Relaxed surfaces of Si15GeC16 (Pm)

Miller indices refer to the conventional cell with roughly a = 5.3 Å, b = 3.1 Å, c = 20.2 Å, beta = 90.0°. A slab's termination, or an adsorbate's site, needn't be the most stable one. Unless it was free, the lattice is the bulk crystal's, which may come from another functional.

A (100) slab (32 C, 2 Ge and 30 Si atoms), relaxed in r2SCAN+rVV10 with the first 24 atoms held:
64
Lattice="3.0824 0 0 0 20.2214 0 0 0 23.6831" pbc="T T F"
Si 0 2.514 10.507
C 0 4.406 10.508
Ge 0 7.587 10.502
C 0 9.557 10.504
Si 0 12.656 10.505
C 0 14.546 10.506
Si 0 17.696 10.505
C 0 19.589 10.505
C 1.541 1.889 11.394
Si 1.541 15.176 11.394
C 1.541 17.07 11.395
Si 1.541 20.216 11.394
Si 0 5.029 12.293
C 0 6.925 12.333
Si 0 10.135 12.291
C 0 12.033 12.289
Si 1.541 2.507 13.174
C 1.541 4.392 13.173
Si 1.541 7.574 13.178
C 1.541 9.485 13.175
Si 1.541 12.661 13.174
C 1.541 14.549 13.173
Si 1.541 17.696 13.174
C 1.541 19.59 13.174
C 0 6.856 7.032
C 0 11.952 7.09
Si 0 5.144 7.16
Si 0 10.24 7.194
C 1.541 4.309 7.741
Si 1.541 7.542 7.742
Si 1.541 12.696 7.726
C 1.541 9.418 7.806
C 1.541 14.506 7.921
C 1.541 19.523 7.931
Si 1.541 2.479 7.97
Si 1.541 17.78 8.064
Si 0 15.11 8.647
C 0 1.837 8.686
C 0 17.013 8.698
Si 0 20.135 8.671
C 1.541 6.91 9.545
Si 1.541 5.058 9.648
Si 1.541 10.184 9.624
C 1.541 12.044 9.641
Si 0 0.028 14.045
C 0 1.89 14.033
Si 0 15.206 14.018
C 0 17.07 14.055
Si 1.541 4.979 15.027
C 1.541 6.865 14.952
Si 1.541 10.062 15.004
C 1.541 11.976 14.972
Ge 0 7.648 15.743
Si 0 12.592 15.717
C 0 4.371 15.753
C 0 9.493 15.768
C 0 14.428 15.925
Si 0 17.659 15.895
C 0 19.526 15.87
Si 0 2.561 15.95
Si 1.541 0.119 16.482
Si 1.541 15.259 16.497
C 1.541 1.829 16.596
C 1.541 16.972 16.595

A (100) slab (32 C, 2 Ge and 30 Si atoms), relaxed in r2SCAN+rVV10 with the first 25 atoms held:
64
Lattice="3.0824 0 0 0 20.2214 0 0 0 23.7371" pbc="T T F"
C 0 6.925 9.716
Si 1.541 2.507 10.557
C 1.541 4.392 10.556
Si 1.541 7.574 10.561
C 1.541 9.485 10.558
Si 1.541 12.661 10.557
C 1.541 14.549 10.556
Si 1.541 17.696 10.557
C 1.541 19.59 10.558
C 0 1.89 11.449
Si 0 15.175 11.447
C 0 17.069 11.447
Si 0 20.217 11.448
Si 1.541 5.021 12.331
C 1.541 6.902 12.289
Si 1.541 10.151 12.33
C 1.541 12.042 12.332
Si 0 2.513 13.228
C 0 4.406 13.23
Ge 0 7.587 13.223
C 0 9.556 13.225
Si 0 12.656 13.227
C 0 14.546 13.227
Si 0 17.696 13.227
C 0 19.589 13.227
C 1.541 6.795 7.017
C 1.541 12.007 7.125
Si 1.541 5.097 7.214
Si 1.541 10.3 7.231
C 0 4.292 7.818
Ge 0 7.554 7.779
C 0 9.495 7.845
Si 0 12.726 7.78
Si 0 2.463 8.03
C 0 14.529 7.983
C 0 19.523 7.979
Si 0 17.78 8.115
C 1.541 1.824 8.744
Si 1.541 15.124 8.705
Si 1.541 20.129 8.723
C 1.541 17.022 8.755
Si 0 5.064 9.722
Si 0 10.165 9.689
C 0 12.032 9.701
Si 1.541 0.028 14.094
C 1.541 1.891 14.085
Si 1.541 15.208 14.068
C 1.541 17.071 14.107
C 0 11.972 15.049
Si 0 4.969 15.103
C 0 6.873 15.131
Si 0 10.052 15.068
Si 1.541 7.676 15.711
C 1.541 4.35 15.809
C 1.541 9.423 15.796
Si 1.541 12.614 15.763
Si 1.541 17.661 15.945
C 1.541 19.524 15.917
Si 1.541 2.547 16.007
C 1.541 14.444 15.971
Si 0 0.111 16.534
Si 0 15.27 16.549
C 0 1.819 16.654
C 0 16.98 16.651

A (010) slab (64 C, 4 Ge and 60 Si atoms), relaxed in r2SCAN+rVV10 with the first 64 atoms held:
128
Lattice="5.3386 0 0 0.0014 20.2214 0 0 0 24.6884" pbc="T T F"
Si 0.889 0.005 10.032
C 2.669 0.631 10.032
Si 2.67 2.525 10.032
C 0.89 3.152 10.032
Si 0.89 5.046 10.032
C 2.669 5.673 10.032
Si 2.669 7.56 10.032
C 4.445 8.179 10.032
Si 4.442 10.07 10.032
C 2.67 10.736 10.032
Si 2.673 12.647 10.032
C 4.401 13.319 10.032
Si 4.444 15.2 10.032
C 2.669 15.829 10.032
Si 2.67 17.714 10.032
C 0.89 18.332 10.032
Si 3.56 0.005 11.574
C 0 0.632 11.574
Si 0 2.525 11.574
C 3.559 3.152 11.574
Si 3.559 5.046 11.574
C 0.001 5.675 11.574
Si 0.001 7.565 11.574
C 1.784 8.188 11.574
Si 1.787 10.086 11.574
C 5.338 10.665 11.574
Ge 5.336 12.634 11.574
C 1.829 13.296 11.574
Si 1.789 15.192 11.574
C 0.004 15.815 11.574
Si 0.003 17.708 11.574
C 3.562 18.332 11.574
Si 0.889 0.005 13.115
C 2.669 0.631 13.115
Si 2.67 2.525 13.115
C 0.89 3.152 13.115
Si 0.89 5.046 13.115
C 2.669 5.673 13.115
Si 2.669 7.56 13.115
C 4.445 8.179 13.115
Si 4.442 10.07 13.115
C 2.67 10.736 13.115
Si 2.673 12.647 13.115
C 4.401 13.319 13.115
Si 4.444 15.2 13.115
C 2.669 15.829 13.115
Si 2.67 17.714 13.115
C 0.89 18.332 13.115
Si 3.56 0.005 14.656
C 0 0.632 14.656
Si 0 2.525 14.656
C 3.559 3.152 14.656
Si 3.559 5.046 14.656
C 0.001 5.675 14.656
Si 0.001 7.565 14.656
C 1.784 8.188 14.656
Si 1.787 10.086 14.656
C 5.338 10.665 14.656
Ge 5.336 12.634 14.656
C 1.829 13.296 14.656
Si 1.789 15.192 14.656
C 0.004 15.815 14.656
Si 0.003 17.708 14.656
C 3.562 18.332 14.656
C 2.658 5.711 6.937
C 4.411 13.394 6.874
C 2.677 15.871 6.93
C 2.645 0.719 6.997
C 0.908 3.237 7.001
C 4.404 8.255 7.014
C 2.706 10.83 7.001
C 0.93 18.407 7.024
Si 2.853 12.574 7.121
Si 2.499 2.453 7.162
Si 1.068 4.966 7.194
Si 2.835 7.447 7.167
Si 4.265 9.99 7.168
Si 4.265 15.114 7.162
Si 2.503 17.604 7.168
Si 1.067 20.142 7.181
Si 3.56 0.028 8.447
Si 5.337 2.549 8.448
Si 3.553 5.06 8.432
Si 1.791 10.115 8.445
Ge 0.003 12.661 8.408
Si 1.797 15.206 8.426
C 5.317 0.661 8.477
C 3.577 3.178 8.48
C 5.316 5.709 8.482
Si 0.003 7.586 8.457
C 1.764 8.222 8.463
C 0.021 10.699 8.471
C 1.823 13.321 8.464
C 0.022 15.834 8.471
Si 5.337 17.72 8.459
C 3.582 18.362 8.465
Si 0.89 0.029 16.242
C 2.649 0.66 16.213
Si 2.668 2.549 16.241
C 0.908 3.178 16.209
C 2.647 5.704 16.204
Si 2.675 7.578 16.223
C 4.427 8.214 16.223
C 2.688 10.767 16.219
C 2.693 15.858 16.206
Si 2.668 17.731 16.227
C 0.911 18.364 16.223
Si 0.884 5.061 16.257
Si 4.444 10.102 16.253
Si 2.664 12.672 16.259
C 4.388 13.336 16.255
Si 4.451 15.209 16.268
Si 5.169 2.454 17.527
Si 3.74 4.969 17.494
Si 0.168 7.455 17.521
Si 1.612 9.992 17.513
Si 1.612 15.114 17.502
Si 5.177 17.597 17.521
Si 3.74 20.14 17.509
C 5.316 0.721 17.693
C 3.58 3.24 17.688
C 1.745 8.255 17.659
C 0.015 10.746 17.726
Ge 0.124 12.574 17.66
C 1.808 13.387 17.727
C 3.604 18.405 17.665
C 5.33 5.718 17.751
C 0.019 15.861 17.757

A (010) slab (96 C, 6 Ge and 90 Si atoms), relaxed in r2SCAN+rVV10 with the first 64 atoms held:
192
Lattice="5.3386 0 0 0.0014 20.2214 0 0 0 30.8533" pbc="T T F"
Si 0.889 0.005 13.115
C 2.669 0.631 13.115
Si 2.67 2.525 13.115
C 0.89 3.152 13.115
Si 0.89 5.046 13.115
C 2.669 5.673 13.115
Si 2.669 7.56 13.115
C 4.445 8.179 13.115
Si 4.442 10.07 13.115
C 2.67 10.736 13.115
Si 2.673 12.647 13.115
C 4.401 13.319 13.115
Si 4.444 15.2 13.115
C 2.669 15.829 13.115
Si 2.67 17.714 13.115
C 0.89 18.332 13.115
Si 3.56 0.005 14.656
C 0 0.632 14.656
Si 0 2.525 14.656
C 3.559 3.152 14.656
Si 3.559 5.046 14.656
C 0.001 5.675 14.656
Si 0.001 7.565 14.656
C 1.784 8.188 14.656
Si 1.787 10.086 14.656
C 5.338 10.665 14.656
Ge 5.336 12.634 14.656
C 1.829 13.296 14.656
Si 1.789 15.192 14.656
C 0.004 15.815 14.656
Si 0.003 17.708 14.656
C 3.562 18.332 14.656
Si 0.889 0.005 16.197
C 2.669 0.631 16.197
Si 2.67 2.525 16.197
C 0.89 3.152 16.197
Si 0.89 5.046 16.197
C 2.669 5.673 16.197
Si 2.669 7.56 16.197
C 4.445 8.179 16.197
Si 4.442 10.07 16.197
C 2.67 10.736 16.197
Si 2.673 12.647 16.197
C 4.401 13.319 16.197
Si 4.444 15.2 16.197
C 2.669 15.829 16.197
Si 2.67 17.714 16.197
C 0.89 18.332 16.197
Si 3.56 0.005 17.738
C 0 0.632 17.738
Si 0 2.525 17.738
C 3.559 3.152 17.738
Si 3.559 5.046 17.738
C 0.001 5.675 17.738
Si 0.001 7.565 17.738
C 1.784 8.188 17.738
Si 1.787 10.086 17.738
C 5.338 10.665 17.738
Ge 5.336 12.634 17.738
C 1.829 13.296 17.738
Si 1.789 15.192 17.738
C 0.004 15.815 17.738
Si 0.003 17.708 17.738
C 3.562 18.332 17.738
C 4.417 13.396 6.849
C 2.66 5.705 6.941
C 2.676 15.874 6.923
C 2.642 0.717 7.007
C 0.904 3.234 7.012
C 4.411 8.247 7.017
C 2.714 10.825 6.999
C 0.924 18.407 7.03
Si 2.862 12.571 7.107
Si 2.494 2.451 7.174
Si 1.069 4.962 7.206
Si 2.841 7.441 7.173
Si 4.271 9.982 7.167
Si 4.264 15.115 7.153
Si 2.498 17.606 7.172
Si 1.065 20.141 7.193
Si 3.556 5.057 8.435
Si 1.796 10.112 8.442
Ge 0.015 12.657 8.376
C 1.831 13.319 8.447
Si 1.793 15.204 8.412
Si 3.558 0.026 8.455
C 5.316 0.658 8.491
Si 5.331 2.546 8.458
C 3.571 3.175 8.493
C 5.319 5.706 8.494
Si 0.01 7.585 8.464
C 1.773 8.219 8.468
C 0.026 10.697 8.466
C 0.019 15.833 8.466
Si 5.329 17.719 8.463
C 3.574 18.36 8.474
Si 0.89 0.001 10.05
C 2.672 0.629 10.041
Si 2.66 2.524 10.049
C 0.879 3.152 10.043
C 2.675 5.673 10.028
Si 2.681 7.561 10.044
C 4.457 8.187 10.038
Si 4.445 10.08 10.036
C 2.668 10.737 10.03
Si 2.684 12.647 10.018
C 4.42 13.314 9.987
Si 4.441 15.195 10.029
C 2.661 15.824 10.016
Si 2.658 17.707 10.044
C 0.877 18.327 10.041
Si 0.892 5.046 10.05
Si 3.557 0.005 11.575
C 5.333 0.634 11.579
Si 5.337 2.528 11.577
C 3.56 3.156 11.578
Si 3.557 5.05 11.571
C 5.336 5.681 11.579
Si 0.001 7.57 11.575
C 1.784 8.193 11.572
Si 1.79 10.093 11.57
C 0.004 10.671 11.573
Ge 5.336 12.642 11.553
C 1.835 13.298 11.562
Si 1.793 15.193 11.563
C 0.005 15.812 11.57
Si 0.002 17.705 11.576
C 3.562 18.331 11.572
Si 0.887 0.005 19.279
C 2.665 0.633 19.274
Si 2.668 2.528 19.276
C 0.891 3.155 19.275
Si 0.888 5.049 19.282
C 2.666 5.678 19.273
Si 2.67 7.565 19.275
C 4.445 8.185 19.281
Si 4.445 10.079 19.289
C 2.672 10.741 19.283
Si 2.671 12.651 19.293
C 4.404 13.318 19.301
Si 4.447 15.199 19.292
C 2.671 15.828 19.28
Si 2.67 17.712 19.276
C 0.891 18.331 19.281
Si 3.563 0.003 20.803
C 0.005 0.631 20.812
Si 5.331 2.524 20.804
C 3.55 3.151 20.809
Si 3.563 5.045 20.801
C 0.008 5.674 20.824
Si 0.012 7.565 20.808
C 1.795 8.193 20.808
Si 1.784 10.091 20.817
C 5.332 10.668 20.837
C 1.842 13.294 20.843
Si 1.788 15.189 20.817
C 5.335 15.805 20.841
Si 5.331 17.7 20.811
C 3.552 18.331 20.809
Ge 0.001 12.638 20.858
Si 0.89 0.027 22.398
C 2.65 0.658 22.363
Si 2.663 2.546 22.395
C 0.904 3.174 22.36
Si 0.889 5.056 22.418
C 2.651 5.701 22.355
Si 2.68 7.575 22.378
C 4.433 8.21 22.383
Si 4.444 10.097 22.428
C 2.688 10.764 22.39
Si 2.668 12.669 22.444
C 4.389 13.336 22.449
C 2.689 15.857 22.373
Si 2.662 17.731 22.386
C 0.905 18.362 22.378
Si 4.446 15.209 22.451
Si 3.742 4.965 23.646
Si 5.166 2.451 23.679
Si 0.172 7.448 23.678
Si 1.612 9.984 23.68
Si 1.608 15.116 23.672
Si 5.174 17.601 23.681
Si 3.738 20.14 23.662
C 5.314 0.719 23.848
C 3.576 3.237 23.841
C 1.75 8.248 23.816
Ge 0.128 12.568 23.849
C 3.599 18.406 23.822
C 5.333 5.711 23.91
C 0.018 10.74 23.902
C 1.808 13.389 23.909
C 0.018 15.867 23.932
